Relaxed crystal structures

NaMoF4 (I41md), relaxed in r2SCAN:
{"group": "I4_1md", "cell": {"a": 6.972, "c": 6.806}, "sites": [["Mo", "4a", 0, 0, 0], ["Na", "4a", 0, 0, 0.4872], ["F", "8b", 0, 0.2997, 0.0125], ["F", "8b", 0, 0.3099, 0.4674]]}

NaMoBr4 (I41md), relaxed in r2SCAN:
{"group": "I4_1md", "cell": {"a": 9.011, "c": 8.443}, "sites": [["Mo", "4a", 0, 0, 0], ["Na", "4a", 0, 0, 0.4788], ["Br", "8b", 0, 0.2986, 0.0064], ["Br", "8b", 0, 0.3051, 0.4626]]}

NaMoOF2 (Imma), relaxed in r2SCAN:
{"group": "Imma", "cell": {"a": 5.632, "b": 7.777, "c": 5.858}, "sites": [["Mo", "4b", 0, 0, 0.5], ["Na", "4e", 0, 0.25, -0.0111], ["O", "4e", 0, 0.25, 0.5921], ["F", "8g", 0.25, 0.0689, 0.25]]}

NaMoOF2 (C2/c), relaxed in r2SCAN:
{"group": "C2/c", "cell": {"a": 9.475, "b": 5.969, "c": 5.291, "beta": 123.22}, "sites": [["Na", "4e", 0, 0.2005, 0.25], ["Mo", "4c", 0.25, 0.25, 0], ["O", "4e", 0, 0.8055, 0.25], ["F", "8f", 0.2157, 0.4267, 0.3093]]}

NaMoClF3 (Cc), relaxed in r2SCAN:
{"group": "Cc", "cell": {"a": 6.947, "b": 10.382, "c": 5.935, "beta": 121.42}, "sites": [["Mo", "4a", 0, 0.8673, 0], ["Na", "4a", 0.4867, 0.9325, 0.9604], ["F", "4a", 0.1159, 0.0246, 0.2706], ["F", "4a", 0.8422, 0.7036, 0.7441], ["F", "4a", 0.6905, 0.937, 0.7694], ["Cl", "4a", 0.8667, 0.7936, 0.2687]]}

NaMnMoN3 (Cc), relaxed in r2SCAN:
{"group": "Cc", "cell": {"a": 10.28, "b": 6.037, "c": 5.417, "beta": 89.07}, "sites": [["Mo", "4a", 0, 0.1571, 0.5], ["Mn", "4a", 0.1591, 0.3472, 0.0058], ["Na", "4a", 0.8279, 0.3356, -0.0164], ["N", "4a", 0.1233, 0.3471, 0.3767], ["N", "4a", 0.8404, 0.2637, 0.4429], ["N", "4a", 0.0239, 0.1323, 0.8514]]}

NaMnMoN3 (Cc), relaxed in HSE06:
{"group": "Cc", "cell": {"a": 10.335, "b": 6.086, "c": 5.447, "beta": 89.2}, "sites": [["Mo", "4a", 0, 0.1567, 0.5], ["Mn", "4a", 0.1591, 0.3448, 0.0056], ["Na", "4a", 0.8294, 0.3363, -0.0161], ["N", "4a", 0.1226, 0.3417, 0.3835], ["N", "4a", 0.8443, 0.2651, 0.4417], ["N", "4a", 0.0218, 0.1266, 0.8477]]}

Na2Mn2MoN4 (I-42m), relaxed in r2SCAN:
{"group": "I-42m", "cell": {"a": 5.274, "c": 10.365}, "sites": [["Mo", "2a", 0, 0, 0], ["Mn", "4c", 0, 0.5, 0], ["Na", "4e", 0, 0, 0.2953], ["N", "8i", 0.216, 0.216, 0.0927]]}

NaMoNF3 (Cc), relaxed in r2SCAN:
{"group": "Cc", "cell": {"a": 6.791, "b": 9.303, "c": 6.274, "beta": 122.49}, "sites": [["Mo", "4a", 0.987, 0.8603, 0.026], ["Na", "4a", 0.5022, 0.8891, 1.0049], ["F", "4a", 0.1377, 0.017, 0.2942], ["F", "4a", 0.8251, 0.7327, 0.685], ["F", "4a", 0.7178, 0.9918, 0.8476], ["N", "4a", 0.8883, 0.7563, 0.1582]]}
